Relaxed point defects in InGeSe3 (P-31m)

Each is one defect in a periodic cell, named by the atoms that it adds and removes. Nearby atoms may have rearranged, and its site needn't be the most stable one. Unless it was free, the lattice is the bulk crystal's, which may come from another functional.

One interstitial Se atom (Ge10In10Se31, charge -2), loosely relaxed in r2SCAN+rVV10:
51
Lattice="-3.2999 -5.7156 6.7897 -9.8997 5.7156 0 -9.8997 -5.7156 -6.7897" pbc="T T T"
Ge -10.003 -5.759 -5.584
Se -14.48 -2.339 -5.076
Se -11.043 -3.742 -4.998
Se -17.765 -0.505 -4.808
Se -12.212 -5.694 -1.897
Se -8.774 -3.712 -1.934
Se -5.517 -1.982 -1.865
Se -18.656 -1.926 -1.867
Se -12.187 -9.427 -1.831
Se -12.064 -2.032 -1.83
Se -15.487 0.008 -1.79
Se -8.895 0.004 -1.833
Se -11.98 1.997 -1.826
Se -18.727 -5.757 -1.66
Se -15.478 -7.545 -1.56
Se -15.483 -3.836 -1.624
Ge -9.945 -5.652 -1.284
Ge -13.15 -0.004 -1.326
Ge -6.617 0.008 -1.202
Ge -16.595 -5.672 -0.455
In -19.871 -3.685 -0.322
In -6.648 -3.755 -0.079
In -9.887 -1.886 -0.069
In -3.356 -1.924 -0.124
In -16.471 -1.823 -0.076
In -13.263 -7.516 0.018
In -13.275 -3.817 -0.004
In -9.877 1.901 -0.008
In -3.316 1.874 -0.005
Ge -9.929 -5.608 1.084
Ge -13.144 0.042 1.062
Ge -6.61 -0.042 1.169
Se -11.059 -7.562 1.667
Se -7.653 -5.532 1.689
Se -4.446 -3.739 1.681
Se -11.035 -3.622 1.693
Se -4.33 -0.162 1.737
Se -10.884 0.023 1.741
Se -11.185 3.69 1.703
Se -14.025 -5.68 1.752
Se -7.747 -2.007 1.755
Se -14.235 -1.886 1.767
Se -7.79 1.896 1.766
Se -19.053 -4.445 2.013
Ge -16.6 -5.716 2.1
Se -17.016 -3.103 2.132
Se -8.794 -3.777 4.897
Se -5.592 -5.688 4.961
Se -12.052 -1.977 4.982
Ge -13.214 -0.027 5.625
In -9.867 -1.949 6.772

One interstitial Se atom (Ge10In10Se31), relaxed in r2SCAN+rVV10:
51
Lattice="-3.2999 -5.7156 6.7897 -9.8997 5.7156 0 -9.8997 -5.7156 -6.7897" pbc="T T T"
In -13.219 -3.788 -6.775
In -16.482 -1.914 -6.772
Ge -10.072 -5.736 -5.56
Se -11.063 -3.685 -5.006
Se -14.312 -1.95 -4.976
Se -16.029 1.098 -4.764
Se -17.866 -0.587 -4.714
Se -12.187 -5.664 -1.869
Se -8.751 -3.714 -1.859
Se -12.184 -9.45 -1.849
Se -15.431 -7.627 -1.77
Se -18.813 -5.759 -1.807
Se -15.386 -3.707 -1.8
Se -12.048 -1.966 -1.803
Se -5.487 -1.986 -1.823
Se -18.639 -1.95 -1.784
Se -8.884 0.025 -1.79
Se -11.992 1.985 -1.766
Se -15.438 0.021 -1.746
Ge -9.919 -5.653 -1.219
Ge -13.137 0.019 -1.155
Ge -6.604 -0.003 -1.179
Ge -16.559 -5.64 -1.114
In -19.919 -3.668 -0.282
In -13.246 -7.548 -0.088
In -3.354 -1.9 -0.052
In -13.2 -3.784 -0.009
In -6.624 -3.803 -0.015
In -9.878 -1.876 -0.031
In -16.446 -1.842 -0.016
In -9.879 1.913 0.04
Ge -9.934 -5.641 1.147
Ge -6.606 -0.054 1.189
Ge -13.145 0.044 1.21
Ge -16.441 -5.656 1.267
Se -11.156 -7.538 1.702
Se -14.132 -5.751 1.737
Se -11.039 -3.642 1.749
Se -7.649 -5.694 1.765
Se -4.471 -3.732 1.769
Se -7.731 -2.03 1.79
Se -14.274 -1.928 1.798
Se -10.867 0.019 1.807
Se -4.325 -0.005 1.773
Se -7.718 1.917 1.808
Se -11.198 3.695 1.759
Se -17.042 -3.51 2.081
Se -5.614 -5.688 4.993
Se -8.776 -3.738 5.002
Se -12.069 -1.971 5.028
Ge -13.243 -0.026 5.65

One interstitial Se atom (Ge10In10Se31, charge +2), loosely relaxed in r2SCAN+rVV10:
51
Lattice="-3.2999 -5.7156 6.7897 -9.8997 5.7156 0 -9.8997 -5.7156 -6.7897" pbc="T T T"
Ge -9.958 -5.705 -5.586
Se -11.025 -3.699 -4.974
Se -14.349 -1.986 -4.967
Se -17.627 -0.382 -4.792
Se -12.27 -9.42 -1.938
Se -18.744 -5.92 -1.915
Se -18.529 -1.846 -1.869
Se -15.398 -7.695 -1.774
Se -12.2 -5.727 -1.8
Se -15.383 -3.719 -1.813
Se -8.772 -3.736 -1.76
Se -12.036 -1.965 -1.787
Se -5.487 -2.01 -1.764
Se -15.443 0.045 -1.769
Se -8.901 0.027 -1.735
Se -12.019 1.996 -1.745
Ge -16.487 -5.69 -1.168
Ge -9.938 -5.688 -1.152
Ge -13.155 0.017 -1.153
Ge -6.611 -0.029 -1.157
In -19.827 -3.829 -0.885
In -13.277 -7.587 -0.037
In -13.18 -3.772 -0.03
In -6.605 -3.807 0.043
In -9.892 -1.867 0.029
In -3.319 -1.929 0.02
In -16.392 -1.839 -0.01
In -9.902 1.895 0.047
In -3.305 1.865 0.026
In -6.577 3.677 -0.029
Ge -16.484 -5.756 1.207
Ge -9.879 -5.66 1.223
Ge -13.184 0.028 1.216
Ge -6.587 -0.045 1.212
Se -7.605 -5.765 1.824
Se -14.191 -5.697 1.762
Se -19.799 -3.8 1.801
Se -11.038 -3.688 1.788
Se -4.462 -3.729 1.813
Se -14.296 -1.973 1.809
Se -7.735 -2.013 1.828
Se -10.91 0.014 1.836
Se -4.301 -0.013 1.809
Se -7.735 1.942 1.81
Se -11.045 3.734 1.822
Se -11.338 -7.371 2.042
Se -17.214 -3.647 2.03
Se -5.589 -5.742 5.036
Se -8.743 -3.797 4.989
Se -12.037 -1.997 5.006
Ge -13.202 -0.054 5.619

One interstitial Se atom (Ge10In10Se31, charge -1, atomic moments summing to 0.7 μB), relaxed in r2SCAN+rVV10:
51
Lattice="-3.2999 -5.7156 6.7897 -9.8997 5.7156 0 -9.8997 -5.7156 -6.7897" pbc="T T T"
Ge -10.01 -5.752 -5.581
Se -11.044 -3.732 -4.994
Se -14.41 -2.224 -5.027
Se -17.779 -0.535 -4.777
Se -12.211 -5.685 -1.871
Se -8.763 -3.716 -1.907
Se -12.202 -9.426 -1.84
Se -12.07 -1.998 -1.822
Se -5.498 -1.986 -1.844
Se -18.648 -1.924 -1.848
Se -15.441 0.023 -1.788
Se -8.891 0.011 -1.81
Se -11.991 1.977 -1.802
Se -18.774 -5.762 -1.736
Se -15.443 -3.786 -1.7
Se -15.471 -7.572 -1.632
Ge -9.94 -5.651 -1.256
Ge -13.137 0.002 -1.202
Ge -6.614 -0.006 -1.184
Ge -16.601 -5.645 -0.736
In -19.897 -3.668 -0.336
In -6.634 -3.773 -0.06
In -9.894 -1.888 -0.064
In -3.345 -1.925 -0.083
In -16.452 -1.816 -0.08
In -13.273 -7.533 -0.004
In -13.251 -3.812 0.006
In -9.873 1.907 0.007
In -3.314 1.88 0.002
In -6.572 3.773 -0.006
Ge -9.93 -5.628 1.111
Ge -6.61 -0.052 1.184
Ge -13.13 0.05 1.168
Se -11.102 -7.556 1.689
Ge -16.591 -5.665 1.722
Se -7.648 -5.592 1.712
Se -4.457 -3.733 1.733
Se -11.042 -3.639 1.712
Se -11.17 3.692 1.728
Se -14.105 -5.71 1.765
Se -7.746 -2.022 1.762
Se -14.247 -1.9 1.784
Se -4.327 -0.102 1.753
Se -10.855 0.025 1.776
Se -7.756 1.905 1.785
Se -19.135 -4.508 1.981
Se -17.019 -3.2 2.105
Se -8.786 -3.771 4.948
Se -5.601 -5.701 4.977
Se -12.059 -1.977 4.992
Ge -13.222 -0.029 5.628

One interstitial Se atom (Ge10In10Se31, charge +1, atomic moments summing to 0.7 μB), relaxed in r2SCAN+rVV10:
51
Lattice="-3.2999 -5.7156 6.7897 -9.8997 5.7156 0 -9.8997 -5.7156 -6.7897" pbc="T T T"
Ge -9.925 -5.738 -5.572
Se -11.032 -3.725 -5.025
Se -14.342 -2.014 -4.98
Se -17.612 -0.312 -4.851
Se -12.209 -9.458 -1.914
Se -18.754 -5.88 -1.882
Se -18.545 -1.866 -1.889
Se -15.423 -7.723 -1.823
Se -12.19 -5.712 -1.824
Se -15.374 -3.739 -1.819
Se -12.045 -1.974 -1.795
Se -5.498 -2.011 -1.76
Se -15.442 0.031 -1.768
Se -8.779 -3.753 -1.749
Se -8.912 0.04 -1.724
Se -12.008 1.99 -1.737
Ge -16.484 -5.713 -1.181
Ge -13.154 0.013 -1.157
Ge -9.936 -5.718 -1.14
Ge -6.621 -0.024 -1.149
In -19.8 -3.819 -0.695
In -13.284 -7.62 -0.12
In -13.191 -3.788 -0.02
In -6.625 -3.843 0.047
In -16.417 -1.874 -0.017
In -9.893 -1.873 0.009
In -3.321 -1.93 0.008
In -3.326 1.853 0.009
In -6.624 3.732 0.022
In -9.898 1.909 0.075
Ge -16.457 -5.805 1.189
Ge -9.956 -5.668 1.242
Ge -6.597 -0.054 1.218
Ge -13.165 0.02 1.209
Se -14.166 -5.767 1.717
Se -7.661 -5.802 1.823
Se -4.469 -3.747 1.799
Se -11.047 -3.648 1.769
Se -14.292 -1.955 1.803
Se -7.742 -2.029 1.825
Se -10.895 0.013 1.832
Se -4.309 -0.035 1.803
Se -7.727 1.927 1.837
Se -11.083 3.725 1.812
Se -9.664 -9.07 1.865
Se -11.484 -7.333 2.015
Se -17.057 -3.718 2.038
Se -5.597 -5.738 5.014
Se -8.781 -3.775 5.008
Se -12.05 -2.006 5.009
Ge -13.217 -0.065 5.635
